Relaxed crystal structures

Ta2S (P4/nmm), no spin, relaxed in r2SCAN+rVV10:
{"group": "P4/nmm", "origin": 2, "cell": {"a": 3.309, "c": 9.259}, "sites": [["Ta", "2c", 0.25, 0.25, 0.0839], ["Ta", "2c", 0.25, 0.25, 0.7314], ["S", "2c", 0.25, 0.25, 0.3733]]}

Ta2Te (P-3m1), no spin, relaxed in r2SCAN+rVV10:
{"group": "P-3m1", "cell": {"a": 3.281, "c": 14.241}, "sites": [["Ta", "2d", "1/3", "2/3", 0.0744], ["Ta", "2c", 0, 0, 0.2222], ["Te", "2d", "1/3", "2/3", 0.3671]]}

CuTa2Te4 (Pm), relaxed in r2SCAN+rVV10:
{"group": "Pm", "cell": {"a": 6.67, "b": 3.65, "c": 7.32, "beta": 108.07}, "sites": [["Cu", "1a", 0, 0, 0], ["Ta", "1a", 0.2265, 0, 0.4249], ["Ta", "1b", 0.5861, 0.5, 0.4122], ["Te", "1a", 0.4043, 0, 0.1258], ["Te", "1a", 0.9044, 0, 0.6327], ["Te", "1b", 0.4205, 0.5, 0.7089], ["Te", "1b", 0.905, 0.5, 0.2107]]}

CuTa2Te4 (P21/m), relaxed in r2SCAN+rVV10:
{"group": "P2_1/m", "cell": {"a": 13.336, "b": 3.641, "c": 7.325, "beta": 108.53}, "sites": [["Cu", "2e", 0.2981, 0.25, 0.0773], ["Ta", "2e", 0.4083, 0.25, 0.5005], ["Ta", "2e", 0.9115, 0.25, 0.5129], ["Te", "2e", 0.5016, 0.25, 0.2099], ["Te", "2e", 0.9857, 0.25, 0.2052], ["Te", "2e", 0.2483, 0.25, 0.7085], ["Te", "2e", 0.7537, 0.25, 0.7162]]}

CuTa2Te4 (P21/m), relaxed in PBEsol:
{"group": "P2_1/m", "cell": {"a": 13.256, "b": 3.58, "c": 7.288, "beta": 108.52}, "sites": [["Cu", "2e", 0.2984, 0.25, 0.0763], ["Ta", "2e", 0.408, 0.25, 0.4989], ["Ta", "2e", 0.9123, 0.25, 0.5141], ["Te", "2e", 0.5021, 0.25, 0.207], ["Te", "2e", 0.9827, 0.25, 0.2002], ["Te", "2e", 0.249, 0.25, 0.7068], ["Te", "2e", 0.7557, 0.25, 0.7159]]}

Ta3AsTe3 (P63/m), relaxed in r2SCAN+rVV10:
{"group": "P6_3/m", "cell": {"a": 10.384, "c": 3.526}, "sites": [["Ta", "6h", 0.5047, 0.1222, 0.25], ["As", "2c", "1/3", "2/3", 0.25], ["Te", "6h", 0.3249, 0.2729, 0.25]]}

TaTe2 (P-3m1), no spin, relaxed in r2SCAN+rVV10:
{"group": "P-3m1", "cell": {"a": 3.701, "c": 6.912}, "sites": [["Ta", "1a", 0, 0, 0], ["Te", "2d", "1/3", "2/3", 0.2597]]}
